Relaxed structures from a DFT study of the gas-phase reaction Hf(CH3O)3Cp + HOSiH2OSiH2OH → Hf(OSiH2OSiH2OH)(CH3O)2Cp + CH3OH; second reactant: a molecular model of a pair of neighbouring silanols, surface modeled: silica

They can include metastable forms and fragments. Learned potentials proposed many of the starting structures.

A free molecule (8 C, 14 H, 1 Hf and 3 O atoms, singlet), relaxed in ωB97X-D3(BJ):
26
pbc="F F F"
Hf 0.297 -0.2 0.088
C -0.224 -1.375 3.111
H -0.267 -2.476 3.203
H -1.24 -0.98 3.306
H 0.445 -0.994 3.905
O 0.234 -1.001 1.854
C 2.618 2.085 -0.103
H 3.119 2.378 0.838
H 3.398 1.955 -0.875
H 1.968 2.926 -0.416
O 1.889 0.913 0.067
C 0.587 -2.557 -2.193
H -0.296 -2.356 -2.831
H 0.507 -3.596 -1.824
H 1.487 -2.492 -2.831
O 0.663 -1.66 -1.134
C -0.914 1.542 -1.272
H -0.347 2.073 -2.036
C -1.628 0.333 -1.452
H -1.703 -0.235 -2.379
C -2.192 -0.035 -0.203
H -2.787 -0.928 -0.005
C -1.844 0.964 0.745
H -2.115 0.965 1.801
C -1.051 1.934 0.088
H -0.604 2.816 0.548

A free molecule (7 C, 16 H, 1 Hf, 5 O and 2 Si atoms, singlet), relaxed in ωB97X-D3(BJ):
31
pbc="F F F"
Hf 0.249 0.027 -0.105
C 2.855 1.16 -1.722
H 2.59 0.903 -2.765
H 2.904 2.261 -1.644
H 3.863 0.758 -1.519
O 1.929 0.644 -0.822
C 2.438 -1.835 1.161
H 3.165 -1.193 0.634
H 2.796 -1.987 2.195
H 2.42 -2.82 0.66
O 1.16 -1.252 1.169
C -2.02 -0.491 -1.097
H -2.903 -0.228 -0.514
C -1.311 -1.717 -1.027
H -1.548 -2.555 -0.372
C -0.212 -1.639 -1.918
H 0.539 -2.413 -2.082
C -0.249 -0.365 -2.546
H 0.47 0.01 -3.273
C -1.367 0.341 -2.042
H -1.656 1.359 -2.303
O -0.372 1.8 0.59
Si -1.721 2.535 1.07
H -2.668 2.738 -0.058
H -1.424 3.83 1.728
O -2.497 1.569 2.171
Si -1.928 0.267 2.957
H -0.964 0.633 4.024
H -3.075 -0.482 3.515
O -1.137 -0.68 1.843
H -0.324 -1.178 2.09

The products' complex (8 C, 20 H, 1 Hf, 6 O and 2 Si atoms, singlet), relaxed in ωB97X-D3(BJ):
37
pbc="F F F"
Hf -0.017 0.071 -0.283
C 1.274 -2.688 0.48
H 2.211 -2.334 0.007
H 1.551 -3.268 1.38
H 0.788 -3.389 -0.228
O 0.434 -1.623 0.817
C 2.836 0.508 -1.727
H 2.746 -0.348 -2.424
H 3.834 0.446 -1.255
H 2.808 1.437 -2.327
O 1.835 0.5 -0.762
C 2.096 0.52 2.296
H 2.884 0.711 1.552
H 2.308 1.054 3.235
H 2.033 -0.558 2.486
O 0.82 0.914 1.785
C -1.42 0.499 -2.372
H -1.772 1.515 -2.542
C -2.091 -0.498 -1.62
H -3.055 -0.387 -1.125
C -1.28 -1.66 -1.612
H -1.505 -2.593 -1.095
C -0.1 -1.375 -2.338
H 0.738 -2.054 -2.497
C -0.191 -0.037 -2.809
H 0.564 0.491 -3.39
O -0.752 1.965 0.067
H 0.803 1.857 1.568
Si -2.131 2.659 0.501
H -3.132 2.65 -0.6
H -1.91 4.053 0.965
O -2.813 1.836 1.769
Si -2.435 0.445 2.509
H -3.681 -0.224 2.948
H -1.532 0.655 3.664
O -1.683 -0.506 1.373
H -1.064 -1.241 1.601

The reactants' complex (8 C, 20 H, 1 Hf, 6 O and 2 Si atoms, singlet), relaxed in ωB97X-D3(BJ):
37
pbc="F F F"
Hf -0.217 -0.605 0.704
C 0.2 -1.554 3.796
H 0.284 -2.646 3.938
H -0.789 -1.236 4.181
H 0.975 -1.072 4.421
O 0.357 -1.214 2.457
C 1.681 1.675 1.971
H 1.66 1.034 2.864
H 2.714 2.03 1.809
H 1.03 2.552 2.136
O 1.249 0.937 0.853
C -0.265 -2.996 -1.436
H -1.33 -3.059 -1.733
H 0.123 -4.027 -1.354
H 0.284 -2.496 -2.259
O -0.112 -2.316 -0.233
C -2.682 -0.765 0.251
H -3.039 -1.667 -0.247
C -2.524 -0.596 1.65
H -2.745 -1.342 2.414
C -2.01 0.708 1.878
H -1.76 1.135 2.85
C -1.837 1.336 0.622
H -1.428 2.332 0.451
C -2.251 0.424 -0.385
H -2.222 0.604 -1.46
O 0.485 0.181 -3.933
H 0.476 -0.459 -4.649
Si 1.527 1.494 -4.053
H 2.745 1.034 -4.774
H 0.863 2.565 -4.836
O 1.82 1.96 -2.555
Si 1.615 1.584 -0.889
H 0.913 2.846 -0.535
H 3.061 1.471 -0.577
O 0.664 0.182 -1.202
H 0.486 -0.034 -2.135
